Relaxed structures: Cs2NaVI6

In Cs2NaVI6, every V atom was replaced by Al, Cr or Fe. Each began in the structure of Cs2NaVI6, and the atoms and the lattice relaxed within its symmetry.

Cs2NaVI6 (P-3m1), spin-polarized, relaxed in LDA (SIESTA):
{"group": "P-3m1", "cell": {"a": 7.853, "c": 7.009}, "sites": [["Cs", "2d", "1/3", "2/3", 0.2665], ["I", "6i", 0.1673, 0.3347, 0.7208], ["Na", "1a", 0, 0, 0], ["V", "1b", 0, 0, 0.5]]}

Cs2NaAlI6 (P-3m1), relaxed in PBEsol (VASP):
{"group": "P-3m1", "cell": {"a": 8.08, "c": 7.468}, "sites": [["Al", "1b", 0, 0, 0.5], ["Cs", "2d", "1/3", "2/3", 0.2991], ["I", "6i", 0.1622, 0.3245, 0.7132], ["Na", "1a", 0, 0, 0]]}

Cs2NaAlI6 (P-3m1), relaxed in LDA (SIESTA):
{"group": "P-3m1", "cell": {"a": 7.9, "c": 7.116}, "sites": [["Al", "1b", 0, 0, 0.5], ["Cs", "2d", "1/3", "2/3", 0.276], ["I", "6i", 0.1667, 0.3334, 0.7203], ["Na", "1a", 0, 0, 0]]}

Cs2NaCrI6 (P-3m1), spin-polarized, relaxed in PBEsol (VASP):
{"group": "P-3m1", "cell": {"a": 8.013, "c": 7.46}, "sites": [["Cr", "1b", 0, 0, 0.5], ["Cs", "2d", "1/3", "2/3", 0.2986], ["I", "6i", 0.1613, 0.3226, 0.7099], ["Na", "1a", 0, 0, 0]]}

Cs2NaCrI6 (P-3m1), spin-polarized, relaxed in LDA (SIESTA):
{"group": "P-3m1", "cell": {"a": 7.832, "c": 7.095}, "sites": [["Cr", "1b", 0, 0, 0.5], ["Cs", "2d", "1/3", "2/3", 0.2756], ["I", "6i", 0.1657, 0.3315, 0.7166], ["Na", "1a", 0, 0, 0]]}

Cs2NaFeI6 (P-3m1), spin-polarized, relaxed in PBEsol (VASP):
{"group": "P-3m1", "cell": {"a": 7.982, "c": 7.323}, "sites": [["Cs", "2d", "1/3", "2/3", 0.2822], ["Fe", "1b", 0, 0, 0.5], ["I", "6i", 0.1649, 0.3298, 0.7157], ["Na", "1a", 0, 0, 0]]}

Cs2NaFeI6 (P-3m1), spin-polarized, relaxed in LDA (SIESTA):
{"group": "P-3m1", "cell": {"a": 7.794, "c": 6.994}, "sites": [["Cs", "2d", "1/3", "2/3", 0.2598], ["Fe", "1b", 0, 0, 0.5], ["I", "6i", 0.1688, 0.3376, 0.7212], ["Na", "1a", 0, 0, 0]]}
